Relaxed structures from a DFT study of atomic N adsorbed on hydroxylated rutile SnO2(110), with 4.7 terminal OH and 4.7 bridging OH per nm²

They can include metastable forms and reference structures, such as a clean host or a free molecule. Learned potentials proposed many of the starting structures, and made any amorphous part.

A slab (H24NO108Sn48, net moment 1 μB), relaxed in r2SCAN+rVV10 with the first 90 atoms held:
181
Lattice="11.7086 0 0 4.0184 10.9974 0 0 0 32" pbc="T T F"
H 0.828 0.143 5.003
H 3.453 1.976 5.006
H 6.062 3.806 5
H 8.692 5.643 5.003
H 11.317 7.475 5.007
H 13.927 9.304 5.001
O 2.922 1.295 5.444
O 5.537 3.125 5.444
O 8.164 4.962 5.444
O 10.786 6.794 5.445
O 13.402 8.622 5.445
O 4.319 10.459 5.444
H 6.565 1.755 5.693
H 9.187 3.588 5.692
H 11.807 5.422 5.694
H 2.718 7.256 5.695
H 5.341 9.089 5.694
H 7.963 10.921 5.693
O 7.095 1.01 6.107
O 9.716 2.843 6.107
O 12.337 4.676 6.109
O 3.249 6.51 6.108
O 5.871 8.343 6.108
O 8.492 10.176 6.108
O 9.669 0.12 7.24
O 12.29 1.953 7.241
O 3.202 3.786 7.242
O 5.824 5.619 7.24
O 8.445 7.452 7.241
O 11.066 9.284 7.242
Sn 2.659 1.777 7.392
Sn 5.279 3.61 7.392
Sn 7.901 5.443 7.391
Sn 10.522 7.275 7.392
Sn 13.143 9.109 7.392
Sn 4.056 10.942 7.392
Sn 8.5 1.793 7.465
Sn 11.122 3.626 7.466
Sn 2.034 5.459 7.466
Sn 4.655 7.292 7.465
Sn 7.277 9.125 7.465
Sn 9.898 10.958 7.466
O 4.719 1.633 7.638
O 7.339 3.466 7.635
O 9.961 5.299 7.638
O 12.582 7.132 7.638
O 3.494 8.965 7.635
O 6.116 10.798 7.637
O 7.262 0.776 8.745
O 9.883 2.609 8.745
O 12.504 4.442 8.746
O 3.417 6.274 8.745
O 6.038 8.107 8.745
O 8.659 9.94 8.746
O 11.658 0.071 9.449
O 2.571 1.904 9.449
O 5.192 3.738 9.449
O 7.813 5.571 9.449
O 10.434 7.403 9.45
O 13.056 9.236 9.45
Sn 1.314 0.911 10.747
O 5.114 1.058 10.712
Sn 3.936 2.744 10.747
O 7.735 2.891 10.712
Sn 6.556 4.577 10.747
O 10.356 4.724 10.713
Sn 9.178 6.41 10.747
O 12.977 6.557 10.713
Sn 11.799 8.243 10.747
O 3.89 8.39 10.713
Sn 14.42 10.076 10.748
O 6.511 10.223 10.714
Sn 7.173 0.904 10.802
Sn 9.794 2.737 10.802
Sn 12.415 4.57 10.802
Sn 3.328 6.403 10.802
Sn 5.949 8.236 10.802
Sn 8.57 10.069 10.803
O 9.226 0.759 10.857
O 11.847 2.592 10.857
O 2.76 4.425 10.857
O 5.381 6.258 10.858
O 8.002 8.091 10.858
O 10.623 9.924 10.857
O 2.657 1.782 12.054
O 5.278 3.615 12.054
O 7.899 5.448 12.054
O 10.52 7.28 12.055
O 13.141 9.114 12.055
O 4.054 10.947 12.054
O 3.277 6.471 12.846
O 7.129 0.968 12.861
O 9.746 2.8 12.861
O 12.36 4.632 12.854
O 5.912 8.311 12.854
O 8.529 10.135 12.862
Sn 11.7 0.015 14.102
O 9.648 0.16 14.094
Sn 2.61 1.847 14.099
O 12.265 1.994 14.087
Sn 5.233 3.681 14.096
O 3.175 3.832 14.08
Sn 7.852 5.513 14.1
Sn 13.704 5.507 14.131
O 5.797 5.665 14.068
Sn 4.628 7.346 14.117
Sn 10.473 7.345 14.098
O 8.416 7.494 14.085
Sn 13.097 9.18 14.098
O 11.043 9.324 14.099
Sn 5.846 0.012 14.166
O 4.667 1.698 14.214
Sn 8.468 1.844 14.167
O 7.29 3.531 14.213
Sn 11.084 3.673 14.16
O 9.908 5.361 14.218
O 12.534 7.194 14.212
O 3.449 9.025 14.212
Sn 7.248 9.179 14.159
O 6.066 10.857 14.214
O 3.358 6.386 15.439
O 7.21 0.849 15.471
O 9.835 2.696 15.485
O 12.447 4.545 15.467
O 5.955 8.192 15.475
O 8.586 10.021 15.485
O 11.644 0.09 16.192
O 2.527 1.947 16.178
O 5.147 3.816 16.17
O 7.757 5.646 16.183
O 10.405 7.438 16.182
O 13.058 9.258 16.189
O 5.065 1.108 17.285
O 7.693 2.945 17.29
Sn 3.918 2.774 17.432
O 10.338 4.789 17.37
Sn 3.3 6.437 17.444
O 12.968 6.632 17.393
Sn 11.761 8.296 17.438
O 6.438 10.249 17.419
Sn 1.286 0.957 17.468
Sn 7.126 0.971 17.519
Sn 9.753 2.799 17.54
Sn 6.536 4.6 17.455
Sn 12.383 4.626 17.504
Sn 9.149 6.443 17.458
Sn 5.928 8.262 17.503
Sn 8.527 10.134 17.536
Sn 14.385 10.137 17.465
O 2.754 4.458 17.641
O 3.849 8.421 17.552
O 9.194 0.797 17.659
O 11.838 2.64 17.69
O 5.335 6.271 17.734
O 7.987 8.119 17.697
O 10.602 9.957 17.66
O 11.684 0.029 18.834
O 2.695 1.752 18.828
O 5.305 3.563 18.822
O 7.934 5.394 18.825
O 10.55 7.263 18.831
O 13.107 9.154 18.844
H 5.837 2.812 19.228
H 8.462 4.645 19.238
H 3.225 1.02 19.251
H 11.062 6.55 19.276
H 13.574 8.508 19.398
O 6.854 1.441 19.474
O 9.468 3.252 19.492
O 12.325 5.12 19.511
H 4.37 10.386 19.495
O 8.35 10.638 19.495
O 2.803 6.53 19.629
O 5.957 8.445 19.665
H 13.732 5.887 19.765
H 6.291 0.766 19.882
H 8.909 2.574 19.899
H 7.932 9.927 19.997
H 11.964 4.406 20.052
H 3.512 6.335 20.254
N 4.966 8.924 20.283

A slab (H24NO108Sn48, net moment 3 μB), relaxed in r2SCAN+rVV10 with the first 90 atoms held:
181
Lattice="11.7086 0 0 4.0184 10.9974 0 0 0 32" pbc="T T F"
H 0.828 0.143 5.003
H 3.453 1.976 5.006
H 6.062 3.806 5
H 8.692 5.643 5.003
H 11.317 7.475 5.007
H 13.927 9.304 5.001
O 2.922 1.295 5.444
O 5.537 3.125 5.444
O 8.164 4.962 5.444
O 10.786 6.794 5.445
O 13.402 8.622 5.445
O 4.319 10.459 5.444
H 6.565 1.755 5.693
H 9.187 3.588 5.692
H 11.807 5.422 5.694
H 2.718 7.256 5.695
H 5.341 9.089 5.694
H 7.963 10.921 5.693
O 7.095 1.01 6.107
O 9.716 2.843 6.107
O 12.337 4.676 6.109
O 3.249 6.51 6.108
O 5.871 8.343 6.108
O 8.492 10.176 6.108
O 9.669 0.12 7.24
O 12.29 1.953 7.241
O 3.202 3.786 7.242
O 5.824 5.619 7.24
O 8.445 7.452 7.241
O 11.066 9.284 7.242
Sn 2.659 1.777 7.392
Sn 5.279 3.61 7.392
Sn 7.901 5.443 7.391
Sn 10.522 7.275 7.392
Sn 13.143 9.109 7.392
Sn 4.056 10.942 7.392
Sn 8.5 1.793 7.465
Sn 11.122 3.626 7.466
Sn 2.034 5.459 7.466
Sn 4.655 7.292 7.465
Sn 7.277 9.125 7.465
Sn 9.898 10.958 7.466
O 4.719 1.633 7.638
O 7.339 3.466 7.635
O 9.961 5.299 7.638
O 12.582 7.132 7.638
O 3.494 8.965 7.635
O 6.116 10.798 7.637
O 7.262 0.776 8.745
O 9.883 2.609 8.745
O 12.504 4.442 8.746
O 3.417 6.274 8.745
O 6.038 8.107 8.745
O 8.659 9.94 8.746
O 11.658 0.071 9.449
O 2.571 1.904 9.449
O 5.192 3.738 9.449
O 7.813 5.571 9.449
O 10.434 7.403 9.45
O 13.056 9.236 9.45
Sn 1.314 0.911 10.747
O 5.114 1.058 10.712
Sn 3.936 2.744 10.747
O 7.735 2.891 10.712
Sn 6.556 4.577 10.747
O 10.356 4.724 10.713
Sn 9.178 6.41 10.747
O 12.977 6.557 10.713
Sn 11.799 8.243 10.747
O 3.89 8.39 10.713
Sn 14.42 10.076 10.748
O 6.511 10.223 10.714
Sn 7.173 0.904 10.802
Sn 9.794 2.737 10.802
Sn 12.415 4.57 10.802
Sn 3.328 6.403 10.802
Sn 5.949 8.236 10.802
Sn 8.57 10.069 10.803
O 9.226 0.759 10.857
O 11.847 2.592 10.857
O 2.76 4.425 10.857
O 5.381 6.258 10.858
O 8.002 8.091 10.858
O 10.623 9.924 10.857
O 2.657 1.782 12.054
O 5.278 3.615 12.054
O 7.899 5.448 12.054
O 10.52 7.28 12.055
O 13.141 9.114 12.055
O 4.054 10.947 12.054
O 3.277 6.471 12.846
O 7.129 0.968 12.861
O 9.746 2.8 12.861
O 12.359 4.632 12.854
O 5.912 8.311 12.854
O 8.529 10.134 12.862
Sn 11.7 0.014 14.101
O 9.648 0.16 14.093
Sn 2.61 1.846 14.099
O 12.265 1.994 14.087
Sn 5.233 3.68 14.096
O 3.175 3.831 14.081
Sn 7.852 5.513 14.1
Sn 13.703 5.507 14.131
O 5.797 5.665 14.068
Sn 4.628 7.346 14.117
Sn 10.473 7.344 14.099
O 8.416 7.494 14.085
Sn 13.097 9.18 14.098
O 11.042 9.323 14.1
Sn 5.846 0.011 14.166
O 4.667 1.697 14.214
Sn 8.468 1.844 14.167
O 7.29 3.53 14.213
Sn 11.084 3.673 14.16
O 9.908 5.361 14.218
O 12.534 7.194 14.212
O 3.448 9.025 14.211
Sn 7.248 9.178 14.16
O 6.066 10.857 14.214
O 3.357 6.386 15.438
O 7.21 0.849 15.471
O 9.835 2.696 15.485
O 12.447 4.545 15.467
O 5.954 8.192 15.476
O 8.586 10.021 15.486
O 11.644 0.09 16.19
O 2.526 1.945 16.179
O 5.147 3.815 16.17
O 7.759 5.644 16.182
O 10.405 7.437 16.182
O 13.059 9.257 16.189
O 5.065 1.107 17.286
O 7.693 2.945 17.289
Sn 3.918 2.773 17.432
O 10.339 4.789 17.373
Sn 3.3 6.437 17.442
O 12.969 6.632 17.394
Sn 11.761 8.295 17.438
O 6.437 10.248 17.419
Sn 1.285 0.957 17.468
Sn 7.126 0.97 17.519
Sn 9.753 2.798 17.54
Sn 6.537 4.599 17.453
Sn 12.384 4.626 17.505
Sn 9.149 6.442 17.457
Sn 5.928 8.261 17.506
Sn 8.527 10.133 17.537
Sn 14.386 10.137 17.464
O 2.755 4.458 17.639
O 3.849 8.42 17.55
O 9.194 0.797 17.657
O 11.839 2.641 17.691
O 5.336 6.271 17.728
O 7.986 8.117 17.695
O 10.602 9.956 17.659
O 11.683 0.03 18.831
O 2.695 1.752 18.827
O 5.305 3.564 18.821
O 7.934 5.394 18.824
O 10.549 7.263 18.831
O 13.108 9.156 18.843
H 5.837 2.813 19.227
H 8.46 4.644 19.237
H 3.225 1.02 19.252
H 11.062 6.55 19.276
H 13.577 8.513 19.399
O 6.855 1.442 19.473
O 9.466 3.25 19.492
O 12.329 5.121 19.511
H 4.375 10.383 19.489
O 8.348 10.634 19.495
O 2.812 6.529 19.628
O 5.953 8.426 19.659
H 13.741 5.886 19.766
H 6.294 0.766 19.883
H 8.907 2.571 19.898
H 7.927 9.923 19.994
H 11.968 4.409 20.054
H 3.524 6.33 20.249
N 4.981 8.952 20.277

A slab (H24NO108Sn48, net moment 1 μB), relaxed in r2SCAN+rVV10 with the first 90 atoms held:
181
Lattice="11.7086 0 0 4.0184 10.9974 0 0 0 32" pbc="T T F"
H 0.828 0.143 5.003
H 3.453 1.976 5.006
H 6.062 3.806 5
H 8.692 5.643 5.003
H 11.317 7.475 5.007
H 13.927 9.304 5.001
O 2.922 1.295 5.444
O 5.537 3.125 5.444
O 8.164 4.962 5.444
O 10.786 6.794 5.445
O 13.402 8.622 5.445
O 4.319 10.459 5.444
H 6.565 1.755 5.693
H 9.187 3.588 5.692
H 11.807 5.422 5.694
H 2.718 7.256 5.695
H 5.341 9.089 5.694
H 7.963 10.921 5.693
O 7.095 1.01 6.107
O 9.716 2.843 6.107
O 12.337 4.676 6.109
O 3.249 6.51 6.108
O 5.871 8.343 6.108
O 8.492 10.176 6.108
O 9.669 0.12 7.24
O 12.29 1.953 7.241
O 3.202 3.786 7.242
O 5.824 5.619 7.24
O 8.445 7.452 7.241
O 11.066 9.284 7.242
Sn 2.659 1.777 7.392
Sn 5.279 3.61 7.392
Sn 7.901 5.443 7.391
Sn 10.522 7.275 7.392
Sn 13.143 9.109 7.392
Sn 4.056 10.942 7.392
Sn 8.5 1.793 7.465
Sn 11.122 3.626 7.466
Sn 2.034 5.459 7.466
Sn 4.655 7.292 7.465
Sn 7.277 9.125 7.465
Sn 9.898 10.958 7.466
O 4.719 1.633 7.638
O 7.339 3.466 7.635
O 9.961 5.299 7.638
O 12.582 7.132 7.638
O 3.494 8.965 7.635
O 6.116 10.798 7.637
O 7.262 0.776 8.745
O 9.883 2.609 8.745
O 12.504 4.442 8.746
O 3.417 6.274 8.745
O 6.038 8.107 8.745
O 8.659 9.94 8.746
O 11.658 0.071 9.449
O 2.571 1.904 9.449
O 5.192 3.738 9.449
O 7.813 5.571 9.449
O 10.434 7.403 9.45
O 13.056 9.236 9.45
Sn 1.314 0.911 10.747
O 5.114 1.058 10.712
Sn 3.936 2.744 10.747
O 7.735 2.891 10.712
Sn 6.556 4.577 10.747
O 10.356 4.724 10.713
Sn 9.178 6.41 10.747
O 12.977 6.557 10.713
Sn 11.799 8.243 10.747
O 3.89 8.39 10.713
Sn 14.42 10.076 10.748
O 6.511 10.223 10.714
Sn 7.173 0.904 10.802
Sn 9.794 2.737 10.802
Sn 12.415 4.57 10.802
Sn 3.328 6.403 10.802
Sn 5.949 8.236 10.802
Sn 8.57 10.069 10.803
O 9.226 0.759 10.857
O 11.847 2.592 10.857
O 2.76 4.425 10.857
O 5.381 6.258 10.858
O 8.002 8.091 10.858
O 10.623 9.924 10.857
O 2.657 1.782 12.054
O 5.278 3.615 12.054
O 7.899 5.448 12.054
O 10.52 7.28 12.055
O 13.141 9.114 12.055
O 4.054 10.947 12.054
O 8.52 10.14 12.845
O 7.135 0.982 12.856
O 9.75 2.804 12.862
O 12.371 4.634 12.861
O 3.281 6.467 12.862
O 5.891 8.297 12.854
Sn 5.853 0.016 14.121
Sn 11.695 0.013 14.097
O 9.639 0.163 14.083
Sn 2.611 1.849 14.096
O 12.265 1.992 14.093
Sn 5.233 3.681 14.101
O 3.182 3.827 14.09
Sn 7.854 5.513 14.097
O 5.798 5.66 14.087
Sn 10.475 7.348 14.097
O 8.417 7.498 14.075
Sn 7.236 9.172 14.128
Sn 13.094 9.179 14.102
O 11.04 9.332 14.068
O 4.671 1.694 14.215
Sn 8.471 1.847 14.164
O 7.289 3.527 14.218
Sn 11.088 3.678 14.165
O 9.91 5.364 14.213
Sn 13.711 5.51 14.166
O 12.532 7.196 14.214
Sn 4.617 7.339 14.163
O 3.442 9.026 14.218
O 6.066 10.859 14.21
O 8.6 10.044 15.431
O 7.178 0.864 15.484
O 9.814 2.689 15.484
O 12.456 4.513 15.472
O 3.369 6.359 15.486
O 5.983 8.206 15.47
O 11.623 0.109 16.178
O 2.56 1.935 16.182
O 5.173 3.762 16.192
O 7.772 5.623 16.175
O 10.388 7.484 16.17
O 13.001 9.311 16.184
O 10.311 4.777 17.284
O 12.935 6.611 17.29
Sn 1.272 0.963 17.432
O 7.67 2.929 17.41
Sn 9.163 6.443 17.435
O 3.871 8.455 17.369
Sn 8.537 10.099 17.433
O 6.496 10.295 17.378
Sn 7.146 0.941 17.52
O 5.048 1.085 17.52
Sn 3.896 2.8 17.456
Sn 9.755 2.805 17.535
Sn 6.533 4.629 17.455
Sn 12.371 4.636 17.52
Sn 3.284 6.469 17.541
Sn 5.916 8.292 17.511
Sn 11.776 8.27 17.457
Sn 14.39 10.112 17.46
O 7.995 8.124 17.649
O 9.217 0.794 17.705
O 11.827 2.627 17.66
O 2.739 4.462 17.676
O 5.368 6.3 17.701
O 10.57 9.936 17.728
O 2.618 1.815 18.84
O 5.263 3.637 18.845
O 7.936 5.42 18.824
O 10.551 7.227 18.821
O 13.174 9.064 18.825
O 4.088 10.925 18.83
H 8.468 4.689 19.247
H 11.083 6.477 19.228
H 13.7 8.316 19.241
H 4.607 10.211 19.27
H 3.08 1.137 19.36
H 5.75 2.956 19.35
O 9.575 3.316 19.495
O 12.102 5.105 19.475
O 2.999 6.922 19.494
O 5.856 8.787 19.513
O 8.045 10.257 19.61
N 6.946 1.259 19.728
H 7.314 9.588 19.801
H 11.536 4.432 19.882
H 2.437 6.245 19.9
H 9.163 2.605 20.003
H 5.47 8.082 20.048
H 8.788 10.198 20.23
O 6.484 0.404 20.466

A slab (H24NO108Sn48, net moment 1 μB), relaxed in r2SCAN+rVV10 with the first 90 atoms held:
181
Lattice="11.7086 0 0 4.0184 10.9974 0 0 0 32" pbc="T T F"
H 0.828 0.143 5.003
H 3.453 1.976 5.006
H 6.062 3.806 5
H 8.692 5.643 5.003
H 11.317 7.475 5.007
H 13.927 9.304 5.001
O 2.922 1.295 5.444
O 5.537 3.125 5.444
O 8.164 4.962 5.444
O 10.786 6.794 5.445
O 13.402 8.622 5.445
O 4.319 10.459 5.444
H 6.565 1.755 5.693
H 9.187 3.588 5.692
H 11.807 5.422 5.694
H 2.718 7.256 5.695
H 5.341 9.089 5.694
H 7.963 10.921 5.693
O 7.095 1.01 6.107
O 9.716 2.843 6.107
O 12.337 4.676 6.109
O 3.249 6.51 6.108
O 5.871 8.343 6.108
O 8.492 10.176 6.108
O 9.669 0.12 7.24
O 12.29 1.953 7.241
O 3.202 3.786 7.242
O 5.824 5.619 7.24
O 8.445 7.452 7.241
O 11.066 9.284 7.242
Sn 2.659 1.777 7.392
Sn 5.279 3.61 7.392
Sn 7.901 5.443 7.391
Sn 10.522 7.275 7.392
Sn 13.143 9.109 7.392
Sn 4.056 10.942 7.392
Sn 8.5 1.793 7.465
Sn 11.122 3.626 7.466
Sn 2.034 5.459 7.466
Sn 4.655 7.292 7.465
Sn 7.277 9.125 7.465
Sn 9.898 10.958 7.466
O 4.719 1.633 7.638
O 7.339 3.466 7.635
O 9.961 5.299 7.638
O 12.582 7.132 7.638
O 3.494 8.965 7.635
O 6.116 10.798 7.637
O 7.262 0.776 8.745
O 9.883 2.609 8.745
O 12.504 4.442 8.746
O 3.417 6.274 8.745
O 6.038 8.107 8.745
O 8.659 9.94 8.746
O 11.658 0.071 9.449
O 2.571 1.904 9.449
O 5.192 3.738 9.449
O 7.813 5.571 9.449
O 10.434 7.403 9.45
O 13.056 9.236 9.45
Sn 1.314 0.911 10.747
O 5.114 1.058 10.712
Sn 3.936 2.744 10.747
O 7.735 2.891 10.712
Sn 6.556 4.577 10.747
O 10.356 4.724 10.713
Sn 9.178 6.41 10.747
O 12.977 6.557 10.713
Sn 11.799 8.243 10.747
O 3.89 8.39 10.713
Sn 14.42 10.076 10.748
O 6.511 10.223 10.714
Sn 7.173 0.904 10.802
Sn 9.794 2.737 10.802
Sn 12.415 4.57 10.802
Sn 3.328 6.403 10.802
Sn 5.949 8.236 10.802
Sn 8.57 10.069 10.803
O 9.226 0.759 10.857
O 11.847 2.592 10.857
O 2.76 4.425 10.857
O 5.381 6.258 10.858
O 8.002 8.091 10.858
O 10.623 9.924 10.857
O 2.657 1.782 12.054
O 5.278 3.615 12.054
O 7.899 5.448 12.054
O 10.52 7.28 12.055
O 13.141 9.114 12.055
O 4.054 10.947 12.054
O 3.277 6.474 12.845
O 7.129 0.969 12.861
O 9.747 2.801 12.862
O 12.358 4.632 12.854
O 5.911 8.314 12.856
O 8.526 10.136 12.862
Sn 11.699 0.015 14.101
O 9.648 0.161 14.09
Sn 2.611 1.848 14.097
O 12.265 1.995 14.087
Sn 5.233 3.683 14.097
O 3.175 3.832 14.074
Sn 7.852 5.514 14.101
Sn 13.702 5.507 14.129
O 5.797 5.667 14.067
Sn 4.629 7.348 14.121
Sn 10.471 7.345 14.098
O 8.415 7.495 14.084
Sn 13.095 9.181 14.096
O 11.041 9.324 14.093
Sn 5.846 0.012 14.165
O 4.668 1.699 14.213
Sn 8.468 1.845 14.166
O 7.289 3.531 14.214
Sn 11.084 3.674 14.163
O 9.908 5.361 14.218
O 12.532 7.194 14.211
O 3.447 9.026 14.215
Sn 7.247 9.179 14.164
O 6.065 10.859 14.218
O 3.358 6.378 15.432
O 7.214 0.848 15.472
O 9.835 2.694 15.486
O 12.449 4.54 15.47
O 5.954 8.196 15.484
O 8.59 10.022 15.484
O 11.638 0.097 16.192
O 2.529 1.958 16.175
O 5.145 3.82 16.17
O 7.758 5.646 16.184
O 10.399 7.442 16.179
O 13.044 9.267 16.183
O 5.068 1.112 17.284
O 7.693 2.946 17.29
Sn 3.92 2.778 17.435
O 10.336 4.79 17.368
Sn 3.294 6.435 17.434
O 12.962 6.63 17.379
Sn 11.757 8.295 17.433
O 6.446 10.262 17.408
Sn 1.29 0.964 17.455
Sn 7.129 0.972 17.52
Sn 9.75 2.805 17.541
Sn 6.533 4.605 17.456
Sn 12.382 4.627 17.511
Sn 9.147 6.447 17.459
Sn 5.922 8.274 17.52
O 3.824 8.418 17.52
Sn 8.531 10.139 17.535
Sn 14.38 10.133 17.456
O 2.752 4.46 17.65
O 9.205 0.798 17.677
O 11.834 2.635 17.701
O 5.327 6.272 17.73
O 7.993 8.127 17.705
O 10.603 9.96 17.662
O 2.694 1.756 18.824
O 5.308 3.562 18.821
O 7.931 5.4 18.825
O 10.554 7.26 18.831
O 13.102 9.15 18.841
O 4.039 10.969 18.845
H 3.225 1.024 19.246
H 5.84 2.812 19.229
H 8.457 4.652 19.241
H 11.071 6.545 19.27
H 4.529 10.286 19.346
H 13.565 8.474 19.363
O 6.86 1.441 19.475
O 9.464 3.258 19.494
O 12.318 5.122 19.513
O 8.349 10.648 19.495
O 2.802 6.592 19.611
N 5.723 8.598 19.727
H 13.783 5.921 19.801
H 6.295 0.767 19.883
H 8.904 2.58 19.899
H 11.931 4.415 20.045
H 7.934 9.939 20.001
H 3.547 6.528 20.229
O 5.248 7.753 20.468

A slab (H24O108Sn48), relaxed in r2SCAN+rVV10 with the first 90 atoms held:
180
Lattice="11.7086 0 0 4.0184 10.9974 0 0 0 32" pbc="T T F"
H 0.828 0.143 5.003
H 3.453 1.976 5.006
H 6.062 3.806 5
H 8.692 5.643 5.003
H 11.317 7.475 5.007
H 13.927 9.304 5.001
O 2.922 1.295 5.444
O 5.537 3.125 5.444
O 8.164 4.962 5.444
O 10.786 6.794 5.445
O 13.402 8.622 5.445
O 4.319 10.459 5.444
H 6.565 1.755 5.693
H 9.187 3.588 5.692
H 11.807 5.422 5.694
H 2.718 7.256 5.695
H 5.341 9.089 5.694
H 7.963 10.921 5.693
O 7.095 1.01 6.107
O 9.716 2.843 6.107
O 12.337 4.676 6.109
O 3.249 6.51 6.108
O 5.871 8.343 6.108
O 8.492 10.176 6.108
O 9.669 0.12 7.24
O 12.29 1.953 7.241
O 3.202 3.786 7.242
O 5.824 5.619 7.24
O 8.445 7.452 7.241
O 11.066 9.284 7.242
Sn 2.659 1.777 7.392
Sn 5.279 3.61 7.392
Sn 7.901 5.443 7.391
Sn 10.522 7.275 7.392
Sn 13.143 9.109 7.392
Sn 4.056 10.942 7.392
Sn 8.5 1.793 7.465
Sn 11.122 3.626 7.466
Sn 2.034 5.459 7.466
Sn 4.655 7.292 7.465
Sn 7.277 9.125 7.465
Sn 9.898 10.958 7.466
O 4.719 1.633 7.638
O 7.339 3.466 7.635
O 9.961 5.299 7.638
O 12.582 7.132 7.638
O 3.494 8.965 7.635
O 6.116 10.798 7.637
O 7.262 0.776 8.745
O 9.883 2.609 8.745
O 12.504 4.442 8.746
O 3.417 6.274 8.745
O 6.038 8.107 8.745
O 8.659 9.94 8.746
O 11.658 0.071 9.449
O 2.571 1.904 9.449
O 5.192 3.738 9.449
O 7.813 5.571 9.449
O 10.434 7.403 9.45
O 13.056 9.236 9.45
Sn 1.314 0.911 10.747
O 5.114 1.058 10.712
Sn 3.936 2.744 10.747
O 7.735 2.891 10.712
Sn 6.556 4.577 10.747
O 10.356 4.724 10.713
Sn 9.178 6.41 10.747
O 12.977 6.557 10.713
Sn 11.799 8.243 10.747
O 3.89 8.39 10.713
Sn 14.42 10.076 10.748
O 6.511 10.223 10.714
Sn 7.173 0.904 10.802
Sn 9.794 2.737 10.802
Sn 12.415 4.57 10.802
Sn 3.328 6.403 10.802
Sn 5.949 8.236 10.802
Sn 8.57 10.069 10.803
O 9.226 0.759 10.857
O 11.847 2.592 10.857
O 2.76 4.425 10.857
O 5.381 6.258 10.858
O 8.002 8.091 10.858
O 10.623 9.924 10.857
O 2.657 1.782 12.054
O 5.278 3.615 12.054
O 7.899 5.448 12.054
O 10.52 7.28 12.055
O 13.141 9.114 12.055
O 4.054 10.947 12.054
O 7.121 0.978 12.846
O 12.353 4.643 12.841
O 3.285 6.471 12.835
O 9.74 2.81 12.85
O 5.918 8.304 12.851
O 8.524 10.125 12.852
O 9.638 0.167 14.037
O 12.261 2.006 14.032
O 5.797 5.661 14.047
Sn 5.844 0.011 14.148
Sn 11.696 0.019 14.1
Sn 2.601 1.845 14.111
Sn 5.227 3.681 14.097
O 3.17 3.828 14.052
Sn 7.851 5.514 14.102
Sn 13.704 5.509 14.115
Sn 4.634 7.351 14.132
Sn 10.474 7.351 14.099
O 8.418 7.493 14.068
Sn 13.102 9.188 14.113
O 11.05 9.327 14.07
O 4.661 1.697 14.195
Sn 8.467 1.845 14.161
O 7.286 3.53 14.188
Sn 11.083 3.676 14.155
O 9.91 5.365 14.192
O 12.537 7.199 14.195
O 3.446 9.022 14.171
Sn 7.239 9.176 14.184
O 6.068 10.858 14.166
O 7.204 0.854 15.446
O 12.443 4.555 15.442
O 3.358 6.357 15.406
O 9.826 2.707 15.465
O 5.955 8.18 15.483
O 8.621 10.008 15.45
O 11.617 0.121 16.121
O 2.487 1.953 16.172
O 5.137 3.807 16.152
O 7.769 5.626 16.161
O 10.419 7.443 16.162
O 13.066 9.301 16.188
O 6.478 10.273 17.236
O 5.066 1.108 17.253
O 7.684 2.955 17.27
O 10.33 4.802 17.347
Sn 3.896 2.759 17.41
Sn 6.524 4.61 17.439
Sn 3.306 6.433 17.413
Sn 9.144 6.458 17.44
O 12.97 6.633 17.362
Sn 11.778 8.313 17.417
O 3.808 8.389 17.424
Sn 1.248 0.917 17.501
Sn 7.121 0.976 17.503
Sn 9.753 2.801 17.532
Sn 12.378 4.634 17.488
Sn 8.517 10.13 17.508
Sn 14.434 10.166 17.505
O 9.174 0.814 17.637
O 2.749 4.46 17.605
O 7.99 8.116 17.631
Sn 5.897 8.316 17.572
O 10.596 9.963 17.637
O 11.829 2.665 17.66
O 5.337 6.27 17.688
O 2.701 1.753 18.807
O 5.287 3.565 18.791
O 7.927 5.403 18.797
O 10.558 7.274 18.798
O 13.092 9.159 18.83
O 4.075 10.921 18.76
H 3.227 1.009 19.222
H 5.815 2.816 19.203
H 8.454 4.654 19.21
H 11.069 6.563 19.248
H 13.546 8.522 19.4
O 6.835 1.448 19.455
O 9.458 3.277 19.475
O 12.342 5.132 19.49
O 5.829 8.58 19.544
O 8.264 10.587 19.459
O 2.856 6.517 19.596
H 13.783 5.882 19.742
H 5.215 9.325 19.659
H 6.299 0.763 19.881
H 8.917 2.592 19.894
H 7.699 9.902 19.854
H 11.984 4.42 20.035
H 3.595 6.281 20.172
